Relaxed point defects in CaMgTi2O6 (R3)

Each is one defect in a periodic cell, named by the atoms that it adds and removes. Nearby atoms may have rearranged, and its site needn't be the most stable one. Unless it was free, the lattice is the bulk crystal's, which may come from another functional.

One interstitial Cu atom (Ca19CuMg19O114Ti38, charge +1), relaxed in r2SCAN:
191
Lattice="7.774 10.4727 4.7599 12.9566 -1.4961 -4.7599 -5.1827 11.9688 -4.7599" pbc="T T T"
Ca 7.767 10.464 -9.492
Ti 5.206 8.968 -7.322
Ti 10.366 8.98 -7.319
Ti 7.774 13.46 -7.319
O 8.544 6.04 -6.529
O 6.144 7.528 -6.529
O 11.317 7.534 -6.532
O 3.472 8.862 -6.459
O 8.635 8.868 -6.532
O 5.96 10.516 -6.538
O 11.135 10.524 -6.531
O 3.549 12.017 -6.535
O 8.729 12.024 -6.526
O 6.041 13.349 -6.541
O 11.238 13.33 -6.52
O 8.549 15.017 -6.525
Mg 10.361 5.98 -5.552
Mg 5.168 14.94 -5.566
Mg 10.364 14.87 -5.556
Mg 5.181 5.987 -5.532
Mg 2.588 10.483 -5.531
Mg 7.774 10.466 -5.55
Mg 12.958 10.483 -5.548
Cu 10.311 17.641 -5.265
Ca 12.941 7.487 -4.757
Ca 10.359 2.986 -4.735
Ca 7.776 7.479 -4.729
Ca 10.354 11.934 -4.729
Ca -0.001 11.971 -4.735
Ca 5.189 11.975 -4.74
Ca 7.679 16.419 -4.729
Ca 13.028 16.449 -4.724
Ca 2.592 7.484 -4.577
O 14.518 4.9 -4.064
O 11.952 0.387 -3.998
O 9.23 1.163 -4.009
O 7.325 2.918 -4.003
O 12.5 2.923 -3.993
O 4.18 4.871 -3.991
O 9.363 4.878 -4
O 6.645 5.662 -3.996
O 11.828 5.671 -3.997
O -0.473 7.41 -3.991
O 4.752 7.408 -3.994
O 9.917 7.404 -3.997
O 1.572 9.392 -3.994
O 6.773 9.369 -4.003
O 11.953 9.378 -3.996
O 9.23 10.135 -3.996
O -1.143 10.163 -4.001
O 4.055 10.167 -3.994
O 14.416 10.184 -3.996
O -3.054 11.901 -3.997
O 2.135 11.903 -3.997
O 7.328 11.883 -3.999
O 12.486 11.917 -3.996
O 9.37 13.84 -3.979
O -1.005 13.856 -3.996
O 4.17 13.863 -4.007
O 14.52 13.882 -4.012
O 1.456 14.647 -3.998
O 6.629 14.596 -4.003
O 11.799 14.705 -3.981
O 4.764 16.384 -4.015
O 15.136 16.387 -4.006
O 11.914 18.301 -3.954
O 14.399 19.113 -3.999
O 9.26 19.15 -3.934
O 9.778 16.405 -3.843
Ti 10.361 -0.006 -3.104
Ti 2.591 4.476 -3.099
Ti 7.776 4.483 -3.099
Ti 12.943 4.487 -3.094
Ti -0.016 8.983 -3.103
Ti 5.19 8.987 -3.102
Ti 10.371 8.972 -3.09
Ti 15.557 9.024 -3.096
Ti 7.773 13.441 -3.085
Ti -2.594 13.464 -3.097
Ti 2.594 13.469 -3.098
Ti 12.937 13.486 -3.103
Ti 5.188 17.956 -3.098
Ti 15.564 17.952 -3.086
Ti 15.564 6.034 -2.811
Ti 10.349 17.986 -2.833
Ti 7.772 1.491 -2.563
Ti -0.011 5.976 -2.556
Ti 5.195 5.983 -2.556
Ti 10.359 5.987 -2.564
Ti 2.582 10.488 -2.557
Ti 7.777 10.461 -2.556
Ti 12.951 10.486 -2.555
Ti 0.002 14.948 -2.566
Ti 5.19 14.957 -2.562
Ti 15.545 14.963 -2.561
Ti 10.338 14.955 -2.527
Ti 7.761 19.483 -2.549
O 6.045 1.392 -1.772
O 3.357 3.047 -1.768
O 8.545 3.04 -1.777
O 0.95 4.538 -1.767
O 6.146 4.542 -1.765
O 11.321 4.529 -1.786
O 16.482 4.526 -1.803
O -1.734 5.873 -1.764
O 3.449 5.884 -1.795
O 8.641 5.873 -1.77
O 13.838 5.896 -1.786
O 0.774 7.542 -1.799
O 5.959 7.535 -1.768
O 11.134 7.531 -1.766
O 16.329 7.551 -1.823
O 3.544 9.027 -1.798
O 8.733 9.024 -1.766
O 13.913 9.037 -1.774
O 0.857 10.377 -1.769
O 6.045 10.365 -1.773
O 11.227 10.368 -1.766
O 16.404 10.373 -1.785
O 3.358 12.033 -1.769
O 8.541 12.012 -1.765
O 13.723 12.04 -1.781
O 0.96 13.525 -1.767
O 6.137 13.514 -1.767
O 11.317 13.522 -1.764
O 16.499 13.52 -1.775
O 3.46 14.859 -1.779
O 13.814 14.868 -1.778
O 0.773 16.516 -1.782
O 5.964 16.51 -1.778
O 3.552 18 -1.781
O 6.036 19.351 -1.771
O 8.542 21.018 -1.763
O 8.621 14.836 -1.746
O 11.11 16.518 -1.688
O 8.731 18.061 -1.674
Mg 2.588 7.485 -0.886
Mg 0 2.987 -0.789
Mg 5.183 2.994 -0.794
Mg 7.775 7.475 -0.79
Mg 12.943 7.495 -0.787
Mg 18.14 7.49 -0.803
Mg 5.18 11.974 -0.795
Mg 10.361 11.968 -0.784
Mg 15.541 11.978 -0.798
Mg 2.605 16.454 -0.803
Mg 7.771 16.46 -0.77
Mg 5.178 20.953 -0.789
Ca 2.586 4.492 0.009
Ca 7.795 4.477 0.02
Ca 5.19 8.992 0.005
Ca 10.361 8.978 0.026
Ca 15.542 9 0.02
Ca 2.595 13.491 0.024
Ca 7.765 13.464 0.034
Ca 12.961 13.466 0.017
Ca 5.169 17.952 0.02
O 4.066 7.152 0.7
O 2.144 8.946 0.687
O 4.178 10.876 0.749
O 1.46 2.682 0.769
O 4.718 4.412 0.761
O 6.773 6.357 0.762
O 11.969 6.382 0.771
O 9.234 7.16 0.761
O 7.316 8.895 0.767
O 12.502 8.908 0.769
O 17.674 8.883 0.763
O 9.358 10.858 0.768
O 14.535 10.874 0.756
O 6.64 11.643 0.762
O 11.821 11.657 0.762
O 4.734 13.392 0.761
O 9.903 13.384 0.763
O 6.763 15.355 0.767
O 4.045 16.125 0.755
O 9.22 16.124 0.768
O 4.176 19.849 0.759
Ti 5.206 5.96 1.664
Ti 7.773 10.468 1.666
Ti 12.952 10.49 1.666
Ti 5.179 14.961 1.665
Ti 7.777 7.481 2.201
Ti 5.193 11.974 2.196
Ti 10.358 11.968 2.206
O 6.037 7.369 2.984
O 8.539 9.025 2.994
O 6.138 10.529 2.992
O 11.32 10.531 2.992
O 8.632 11.855 2.994
O 5.953 13.516 2.992

One interstitial Cu atom (Ca19CuMg19O114Ti38, charge +2, atomic moments summing to 1 μB), relaxed in r2SCAN:
191
Lattice="7.774 10.4727 4.7599 12.9566 -1.4961 -4.7599 -5.1827 11.9688 -4.7599" pbc="T T T"
Ca 7.765 10.462 -9.487
Ti 5.209 8.987 -7.331
Ti 10.358 8.99 -7.319
Ti 7.775 13.451 -7.31
O 8.54 6.048 -6.529
O 6.128 7.524 -6.546
O 11.31 7.537 -6.541
O 3.468 8.837 -6.472
O 8.626 8.874 -6.535
O 5.953 10.505 -6.534
O 11.129 10.535 -6.532
O 3.544 12.015 -6.544
O 8.723 12.023 -6.52
O 6.034 13.344 -6.542
O 11.22 13.364 -6.517
O 8.541 15.017 -6.515
Mg 12.955 10.489 -5.553
Mg 5.179 14.946 -5.565
Mg 5.192 5.985 -5.522
Mg 10.36 5.983 -5.549
Mg 2.586 10.477 -5.54
Mg 7.774 10.468 -5.541
Mg 10.356 14.931 -5.524
Cu 10.305 17.934 -5.235
Ca 12.931 7.497 -4.774
Ca 10.353 2.984 -4.742
Ca 7.778 7.482 -4.733
Ca -0.001 11.974 -4.731
Ca 5.171 11.982 -4.736
Ca 10.358 11.952 -4.732
Ca 7.699 16.418 -4.692
Ca 13.024 16.44 -4.692
Ca 2.595 7.491 -4.513
O 11.948 0.39 -3.996
O 9.224 1.156 -4.018
O 7.333 2.925 -4.002
O 12.493 2.933 -3.988
O 4.186 4.869 -3.988
O 9.377 4.881 -3.995
O 14.523 4.898 -4.046
O 6.653 5.666 -3.991
O 11.85 5.681 -3.971
O -0.467 7.412 -4.003
O 4.762 7.406 -3.994
O 9.921 7.406 -3.996
O 1.561 9.404 -4.007
O 6.776 9.369 -4.003
O 11.952 9.381 -3.999
O 9.231 10.147 -3.993
O -1.152 10.168 -4.006
O 4.048 10.159 -4.007
O 14.418 10.187 -4.005
O -3.056 11.912 -3.996
O 2.139 11.913 -4.004
O 7.314 11.884 -3.999
O 12.491 11.913 -3.997
O 9.358 13.84 -3.969
O -1.01 13.866 -3.99
O 4.161 13.877 -4.008
O 14.522 13.886 -4.011
O 6.621 14.597 -4.003
O 1.444 14.665 -3.994
O 11.802 14.681 -3.976
O 4.766 16.392 -4.019
O 15.143 16.389 -4.009
O 11.855 18.27 -4.015
O 9.31 19.102 -4.012
O 14.373 19.105 -4.005
O 9.821 16.383 -3.864
Ti 10.354 0.002 -3.105
Ti 2.594 4.472 -3.103
Ti 7.786 4.49 -3.099
Ti 12.935 4.462 -3.072
Ti -0.023 8.989 -3.112
Ti 5.193 8.991 -3.106
Ti 10.37 8.98 -3.094
Ti 15.559 9.049 -3.095
Ti 7.75 13.433 -3.079
Ti -2.598 13.472 -3.093
Ti 2.582 13.482 -3.101
Ti 12.947 13.48 -3.098
Ti 5.181 17.948 -3.098
Ti 15.56 17.951 -3.086
Ti 15.579 6.048 -2.884
Ti 10.352 17.908 -2.747
Ti 7.771 1.499 -2.563
Ti -0.014 5.973 -2.559
Ti 5.203 5.983 -2.551
Ti 10.368 5.996 -2.561
Ti 2.578 10.498 -2.566
Ti 7.777 10.461 -2.554
Ti 12.946 10.489 -2.562
Ti -0.018 14.958 -2.557
Ti 5.182 14.96 -2.561
Ti 15.545 14.966 -2.56
Ti 7.736 19.491 -2.568
Ti 10.321 14.911 -2.54
O 6.044 1.392 -1.77
O 3.36 3.047 -1.768
O 8.555 3.041 -1.781
O 0.949 4.538 -1.768
O 6.15 4.544 -1.758
O 11.348 4.543 -1.769
O -1.733 5.877 -1.761
O 3.448 5.889 -1.8
O 8.65 5.875 -1.767
O 0.772 7.544 -1.81
O 5.96 7.537 -1.762
O 11.139 7.538 -1.764
O 16.334 7.556 -1.842
O 3.538 9.027 -1.811
O 8.735 9.027 -1.765
O 13.917 9.041 -1.781
O 0.851 10.384 -1.781
O 6.039 10.366 -1.777
O 11.228 10.366 -1.765
O 16.401 10.378 -1.791
O 3.354 12.039 -1.777
O 8.531 12.013 -1.762
O 13.724 12.039 -1.781
O 0.951 13.538 -1.767
O 6.131 13.517 -1.767
O 11.314 13.508 -1.761
O 16.501 13.526 -1.775
O 3.453 14.87 -1.782
O 13.814 14.869 -1.776
O 0.752 16.54 -1.763
O 5.962 16.516 -1.781
O 3.563 18.008 -1.779
O 6.053 19.367 -1.769
O 8.553 21.007 -1.784
O 16.433 4.657 -1.677
O 13.919 5.897 -1.71
O 8.614 14.835 -1.747
O 11.108 16.505 -1.67
O 8.733 18.046 -1.702
Mg 2.58 7.487 -0.925
Mg -0.001 2.984 -0.791
Mg 5.182 3 -0.787
Mg 7.78 7.479 -0.793
Mg 12.934 7.51 -0.799
Mg 18.148 7.496 -0.818
Mg 5.174 11.976 -0.799
Mg 10.354 11.962 -0.784
Mg 15.538 11.992 -0.806
Mg 2.604 16.463 -0.799
Mg 7.765 16.454 -0.764
Mg 5.179 20.967 -0.781
Ca 2.583 4.486 -0.002
Ca 7.804 4.47 0.01
Ca 5.19 9 -0.004
Ca 10.367 8.983 0.027
Ca 15.535 9.043 0.03
Ca 2.595 13.499 0.017
Ca 7.764 13.465 0.04
Ca 12.962 13.459 0.022
Ca 5.166 17.96 0.029
O 4.076 7.145 0.711
O 2.138 8.949 0.67
O 4.176 10.881 0.746
O 1.45 2.688 0.774
O 4.694 4.432 0.797
O 6.776 6.344 0.769
O 11.969 6.389 0.774
O 9.234 7.166 0.765
O 7.312 8.891 0.773
O 12.527 8.898 0.763
O 17.664 8.877 0.768
O 9.355 10.857 0.769
O 14.524 10.899 0.753
O 6.637 11.643 0.76
O 11.816 11.646 0.759
O 4.734 13.396 0.76
O 9.906 13.38 0.764
O 6.762 15.358 0.768
O 4.046 16.13 0.755
O 9.221 16.119 0.764
O 4.164 19.863 0.754
Ti 5.245 5.968 1.693
Ti 7.771 10.472 1.666
Ti 12.954 10.502 1.673
Ti 5.175 14.965 1.665
Ti 7.793 7.497 2.206
Ti 5.198 11.98 2.191
Ti 10.356 11.968 2.206
O 6.052 7.373 2.987
O 8.545 9.032 2.999
O 6.14 10.536 2.993
O 11.326 10.531 2.991
O 8.633 11.854 2.995
O 5.954 13.518 2.991

One interstitial F atom (Ca8FMg8O48Ti16, charge -1), loosely relaxed in r2SCAN:
81
Lattice="-5.1827 -8.9766 0 -10.3653 0 0 -5.1827 -2.9922 -9.5198" pbc="T T T"
Ca -13.015 -7.466 -9.451
Ca -18.07 -7.452 -9.406
O -16.545 -10.068 -8.751
O -11.345 -10.097 -8.757
O -8.897 -9.262 -8.761
O -15.937 -7.544 -8.752
O -10.847 -7.548 -8.765
O -13.972 -5.549 -8.774
O -11.507 -4.802 -8.759
O -6.328 -4.816 -8.773
O -8.252 -3.063 -8.795
O -13.396 -3.039 -8.76
O -14.105 -9.302 -8.725
O -8.794 -5.577 -8.736
Ti -12.939 -10.485 -7.878
Ti -18.138 -10.44 -7.859
Ti -15.544 -5.963 -7.861
Ti -10.381 -5.988 -7.848
Ti -15.522 -8.98 -7.293
Ti -10.375 -8.967 -7.334
Ti -12.956 -4.465 -7.33
Ti -7.802 -4.49 -7.343
O -6.839 -5.937 -6.565
O -14.701 -4.552 -6.57
O -7.002 -2.916 -6.626
O -14.581 -10.424 -6.511
O -9.398 -10.4 -6.542
O -17.271 -9.079 -6.524
O -12.085 -9.081 -6.533
O -14.763 -7.413 -6.523
O -9.598 -7.411 -6.537
O -12.01 -5.917 -6.53
O -9.516 -4.575 -6.527
O -12.196 -2.929 -6.524
Mg -5.204 -2.942 -5.607
Mg -12.952 -7.488 -5.514
Mg -7.759 -7.492 -5.523
Mg -10.386 -2.975 -5.534
Ca -5.202 -5.877 -4.793
Ca -10.335 -5.938 -4.715
Ca -7.735 -1.599 -4.722
Ca -2.63 -1.546 -4.701
O -6.417 -3.83 -4.232
O -13.915 -8.633 -3.99
O -8.764 -8.59 -4.015
O -11.477 -7.755 -3.999
O -6.278 -7.77 -3.998
O -13.428 -6.071 -3.958
O -8.181 -6.072 -3.975
O -11.422 -4.083 -3.997
O -8.964 -3.362 -3.991
O -3.801 -3.413 -4.014
O -10.832 -1.55 -4.019
O -5.567 -1.528 -4.042
Ti -15.547 -8.963 -3.125
Ti -10.361 -8.965 -3.116
Ti -7.72 -4.485 -3.097
Ti -12.95 -4.507 -3.018
F -5.525 -5.355 -2.728
Ti -12.971 -7.492 -2.56
Ti -10.344 -2.984 -2.557
Ti -5.143 -3.042 -2.585
Ti -7.803 -7.489 -2.524
O -12.007 -8.947 -1.792
O -6.806 -8.949 -1.787
O -9.56 -7.625 -1.772
O -9.434 -4.42 -1.762
O -6.891 -3.16 -1.762
O -12.037 -3.054 -1.769
O -9.556 -1.445 -1.788
O -4.43 -1.447 -1.799
O -14.665 -7.616 -1.742
O -12.186 -5.929 -1.746
O -3.971 -4.137 -1.571
O -7.334 -6.046 -1.527
Mg -5.21 -5.937 -0.865
Mg -10.341 -5.992 -0.796
Mg -7.759 -1.51 -0.814
Mg -2.617 -1.513 -0.822
Ca -10.39 -8.976 -0.004
Ca -10.357 -0.018 -0.009

One interstitial F atom (Ca8FMg8O48Ti16, charge +1), loosely relaxed in r2SCAN:
81
Lattice="-5.1827 -8.9766 0 -10.3653 0 0 -5.1827 -2.9922 -9.5198" pbc="T T T"
Ca -7.761 -7.421 -9.472
Ca -15.582 -11.937 -9.442
Ca -13.018 -7.373 -9.396
Ca -5.188 -3.021 -9.406
O -15.983 -7.511 -8.775
O -8.839 -5.563 -8.752
O -14.025 -5.477 -8.777
O -6.385 -4.811 -8.78
O -8.248 -3.032 -8.759
O -11.35 -10.083 -8.721
O -16.56 -10.024 -8.745
O -14.083 -9.258 -8.748
O -8.905 -9.196 -8.687
O -10.872 -7.532 -8.707
O -11.545 -4.788 -8.749
O -13.395 -2.995 -8.734
Ti -12.96 -10.44 -7.857
Ti -15.579 -5.939 -7.876
Ti -18.145 -10.406 -7.832
Ti -10.41 -5.952 -7.832
Ti -15.546 -8.937 -7.318
Ti -10.395 -8.947 -7.27
Ti -12.982 -4.421 -7.305
Ti -7.822 -4.443 -7.328
O -14.755 -7.372 -6.566
O -6.855 -5.893 -6.555
O -14.73 -4.494 -6.562
O -14.619 -10.389 -6.537
O -9.414 -10.361 -6.482
O -12.126 -9.054 -6.505
O -17.284 -9.036 -6.525
O -9.653 -7.377 -6.48
O -12.04 -5.869 -6.501
O -9.534 -4.567 -6.517
O -12.198 -2.888 -6.507
O -7.037 -2.911 -6.526
Mg -7.836 -7.416 -5.66
Mg -10.39 -2.962 -5.564
Mg -12.963 -7.433 -5.525
Mg -5.221 -2.917 -5.533
Ca -5.17 -5.88 -4.866
Ca -13.036 -10.429 -4.764
Ca -10.365 -5.935 -4.693
Ca -12.921 -1.479 -4.706
O -6.322 -7.976 -4.35
O -11.513 -7.751 -3.965
O -13.453 -6.029 -3.953
O -11.406 -4.062 -3.978
O -6.207 -4.08 -3.963
O -8.916 -3.325 -4.048
O -3.759 -3.264 -3.961
O -10.772 -1.572 -3.961
O -5.729 -1.544 -3.985
O -8.822 -8.607 -3.946
O -13.971 -8.538 -3.936
O -8.197 -6.077 -3.889
O -5.947 -7.151 -3.19
Ti -10.488 -9.005 -3.058
Ti -12.997 -4.464 -3.075
Ti -7.832 -4.391 -3.092
Ti -15.485 -8.968 -2.983
Ti -7.911 -7.606 -2.627
Ti -10.439 -2.967 -2.561
Ti -12.969 -7.42 -2.501
Ti -5.215 -3.004 -2.531
O -6.884 -8.986 -1.828
O -9.417 -4.401 -1.784
O -12.124 -3.066 -1.757
O -6.968 -3.097 -1.757
O -9.601 -1.401 -1.768
O -4.478 -1.436 -1.755
O -11.987 -8.897 -1.741
O -9.505 -7.555 -1.72
O -12.19 -5.874 -1.748
O -4.259 -4.424 -1.733
O -14.566 -7.639 -1.561
F -7.04 -5.833 -1.503
Mg -10.367 -5.943 -0.772
Mg -2.655 -1.476 -0.782
Mg -7.787 -1.447 -0.778
Mg -5.142 -5.974 -0.684

One interstitial F atom (Ca8FMg8O48Ti16, charge +3), loosely relaxed in r2SCAN:
81
Lattice="-5.1827 -8.9766 0 -10.3653 0 0 -5.1827 -2.9922 -9.5198" pbc="T T T"
Ca -15.647 -11.949 -9.499
Ca -18.028 -7.469 -9.442
Ca -12.979 -7.361 -9.368
Ca -15.377 -3.15 -9.43
O -16.513 -9.997 -8.758
O -13.995 -9.3 -8.795
O -15.893 -7.515 -8.772
O -14.017 -5.445 -8.799
O -11.493 -4.89 -8.803
O -13.241 -3.015 -8.785
O -8.862 -9.249 -8.673
O -10.834 -7.66 -8.69
O -8.774 -5.652 -8.712
O -6.359 -4.799 -8.709
O -8.322 -3.083 -8.695
F -11.173 -10.315 -8.557
Ti -10.364 -6.007 -7.853
Ti -18.079 -10.453 -7.817
Ti -13.082 -10.52 -7.756
Ti -15.538 -5.922 -7.812
Ti -15.547 -8.904 -7.358
Ti -12.927 -4.461 -7.332
Ti -7.793 -4.503 -7.255
Ti -10.286 -8.94 -7.203
O -12.086 -9.089 -6.597
O -14.743 -7.38 -6.562
O -12.006 -5.93 -6.563
O -14.564 -10.404 -6.55
O -9.347 -10.427 -6.494
O -17.209 -9.063 -6.514
O -9.57 -7.421 -6.452
O -6.79 -5.925 -6.483
O -14.659 -4.565 -6.534
O -9.528 -4.628 -6.499
O -7.036 -2.951 -6.482
O -12.139 -2.929 -6.528
Mg -12.946 -7.456 -5.617
Mg -7.717 -7.484 -5.618
Mg -10.346 -2.98 -5.552
Mg -5.193 -3.006 -5.541
Ca -12.916 -10.329 -4.755
Ca -15.485 -6.009 -4.715
Ca -10.456 -5.991 -4.726
Ca -12.945 -1.54 -4.738
O -14.027 -8.484 -4.077
O -11.549 -7.895 -4.073
O -8.812 -8.631 -4.038
O -6.376 -7.777 -3.953
O -13.32 -6.029 -4.001
O -11.327 -4.044 -3.955
O -3.719 -3.33 -3.961
O -8.871 -3.159 -4.045
O -5.649 -1.638 -3.996
O -8.307 -5.984 -3.888
O -6.161 -4.172 -3.935
O -10.846 -1.519 -3.937
Ti -10.476 -9.052 -3.089
Ti -15.491 -8.898 -3.115
Ti -12.919 -4.47 -3.068
Ti -7.842 -4.272 -3.132
Ti -8.056 -7.465 -2.812
Ti -12.929 -7.434 -2.584
Ti -5.139 -3.041 -2.548
Ti -10.414 -2.917 -2.532
O -9.685 -7.555 -1.891
O -12.025 -8.973 -1.842
O -14.62 -7.593 -1.755
O -12.17 -5.919 -1.762
O -9.353 -4.383 -1.792
O -9.58 -1.377 -1.794
O -4.432 -1.45 -1.761
O -4.162 -4.429 -1.723
O -6.916 -3.191 -1.748
O -12.087 -3.039 -1.723
O -6.789 -8.863 -1.597
O -6.75 -6.356 -1.532
O -7.294 -7.541 -0.952
Mg -10.333 -5.94 -0.812
Mg -7.742 -1.519 -0.84
Mg -4.924 -5.966 -0.695
Mg -2.682 -1.539 -0.667

One interstitial F atom (Ca8FMg8O48Ti16, atomic moments summing to 0.9 μB), loosely relaxed in r2SCAN:
81
Lattice="-5.1827 -8.9766 0 -10.3653 0 0 -5.1827 -2.9922 -9.5198" pbc="T T T"
Ca -15.592 -11.942 -9.503
Ca -13.014 -7.466 -9.488
Ca -15.537 -3.079 -9.503
Ca -18.048 -7.508 -9.319
O -11.366 -10.155 -8.752
O -16.577 -10.038 -8.772
O -14.099 -9.318 -8.759
O -8.933 -9.301 -8.775
O -10.835 -7.579 -8.81
O -15.914 -7.544 -8.757
O -13.978 -5.55 -8.777
O -11.501 -4.816 -8.78
O -13.386 -3.052 -8.775
O -8.279 -3.089 -8.766
O -8.782 -5.608 -8.719
O -6.344 -4.832 -8.738
Ti -18.148 -10.463 -7.864
Ti -12.974 -10.506 -7.87
Ti -10.384 -6.012 -7.877
Ti -15.543 -5.964 -7.83
Ti -15.54 -8.967 -7.31
Ti -10.385 -8.99 -7.328
Ti -12.954 -4.485 -7.345
Ti -7.809 -4.506 -7.306
O -9.607 -7.441 -6.555
O -12.016 -5.945 -6.567
O -14.692 -4.581 -6.559
O -7.03 -2.934 -6.566
O -14.597 -10.417 -6.528
O -9.415 -10.423 -6.542
O -17.284 -9.069 -6.538
O -12.104 -9.091 -6.546
O -14.786 -7.416 -6.512
O -6.83 -5.94 -6.526
O -9.537 -4.598 -6.525
O -12.193 -2.933 -6.546
Mg -12.969 -7.493 -5.552
Mg -10.381 -2.972 -5.562
Mg -5.216 -2.989 -5.612
Mg -7.769 -7.479 -5.527
Ca -10.399 -5.976 -4.76
Ca -5.167 -5.891 -4.695
Ca -7.758 -1.528 -4.734
Ca -2.638 -1.549 -4.736
O -6.35 -3.979 -4.138
O -3.8 -3.416 -4.052
O -13.96 -8.598 -4.003
O -8.764 -8.6 -4.012
O -11.494 -7.815 -4.019
O -6.3 -7.729 -3.961
O -13.353 -6.079 -4.022
O -8.262 -6.056 -4.004
O -11.403 -4.073 -4.006
O -8.965 -3.299 -4.004
O -5.598 -1.569 -4.017
O -10.857 -1.537 -4.013
Ti -15.56 -8.96 -3.106
Ti -10.351 -8.945 -3.094
Ti -12.931 -4.511 -3.092
Ti -7.81 -4.491 -3.114
Ti -5.211 -2.96 -2.654
Ti -12.98 -7.503 -2.571
Ti -7.8 -7.493 -2.553
Ti -10.358 -2.961 -2.573
F -5.003 -5.194 -2.45
O -12.013 -8.926 -1.79
O -6.83 -8.92 -1.764
O -9.559 -7.592 -1.788
O -12.242 -5.907 -1.758
O -9.44 -4.415 -1.784
O -6.892 -3.128 -1.788
O -9.565 -1.442 -1.798
O -4.46 -1.393 -1.796
O -14.671 -7.664 -1.739
O -7.203 -5.97 -1.684
O -12.043 -3.018 -1.745
O -3.742 -3.812 -1.57
Mg -5.304 -6.127 -0.76
Mg -10.371 -5.976 -0.809
Mg -7.757 -1.501 -0.82
Mg -2.647 -1.502 -0.785

One interstitial F atom (Ca8FMg8O48Ti16, charge +2, atomic moments summing to 0.9 μB), loosely relaxed in r2SCAN:
81
Lattice="-5.1827 -8.9766 0 -10.3653 0 0 -5.1827 -2.9922 -9.5198" pbc="T T T"
Ca -10.401 -3.018 -9.473
Ca -18.008 -7.443 -9.443
Ca -12.987 -7.349 -9.392
O -13.991 -9.298 -8.77
O -14.017 -5.483 -8.769
O -11.525 -4.879 -8.774
O -13.372 -3.025 -8.782
O -16.519 -10.054 -8.749
O -8.866 -9.212 -8.651
O -15.893 -7.549 -8.743
O -8.806 -5.626 -8.743
O -6.361 -4.852 -8.73
O -8.236 -3.061 -8.737
F -11.2 -10.31 -8.566
O -10.862 -7.656 -8.633
Ti -18.111 -10.481 -7.844
Ti -10.375 -5.996 -7.833
Ti -15.538 -5.945 -7.795
Ti -13.07 -10.513 -7.741
Ti -15.561 -8.926 -7.337
Ti -12.958 -4.487 -7.313
Ti -7.786 -4.506 -7.294
Ti -10.289 -8.935 -7.165
O -14.572 -10.443 -6.558
O -12.155 -2.94 -6.555
O -9.352 -10.431 -6.483
O -17.227 -9.065 -6.514
O -12.08 -9.119 -6.537
O -14.753 -7.411 -6.526
O -12.011 -5.923 -6.52
O -6.814 -5.938 -6.496
O -14.682 -4.594 -6.506
O -9.527 -4.632 -6.527
O -7.039 -2.969 -6.487
O -9.57 -7.412 -6.423
Mg -12.941 -7.473 -5.55
Mg -7.726 -7.485 -5.558
Mg -10.363 -3.019 -5.568
Mg -5.199 -2.994 -5.533
Ca -12.996 -10.441 -4.694
Ca -15.527 -6.017 -4.7
Ca -10.342 -5.97 -4.667
Ca -12.907 -1.561 -4.742
O -8.913 -3.334 -4.079
O -8.842 -8.701 -4.044
O -13.994 -8.534 -4.011
O -11.523 -7.805 -4.017
O -6.35 -7.828 -3.989
O -13.398 -6.038 -3.957
O -11.371 -4.074 -3.986
O -6.164 -4.128 -3.994
O -3.726 -3.305 -3.959
O -10.759 -1.579 -4.033
O -5.689 -1.602 -3.988
O -8.203 -6.115 -3.782
Ti -15.542 -9 -3.111
Ti -10.509 -9.022 -3.069
Ti -12.945 -4.47 -3.054
Ti -7.788 -4.393 -3.145
Ti -7.933 -7.787 -2.706
Ti -12.992 -7.441 -2.553
Ti -10.364 -3.007 -2.564
Ti -5.161 -3 -2.549
O -6.852 -9.078 -1.83
O -12.036 -8.939 -1.796
O -9.584 -7.677 -1.792
O -9.355 -4.436 -1.775
O -6.942 -3.078 -1.806
O -9.562 -1.445 -1.819
O -14.699 -7.568 -1.736
O -12.175 -5.937 -1.744
O -6.6 -5.504 -1.713
O -4.136 -4.371 -1.701
O -12.047 -3.101 -1.742
O -4.452 -1.46 -1.75
O -7.109 -6.65 -1.191
Mg -10.313 -6.012 -0.813
Mg -7.771 -1.487 -0.818
Mg -2.643 -1.543 -0.766
Mg -4.92 -5.915 -0.665
Ca -10.338 -0.138 -0.031
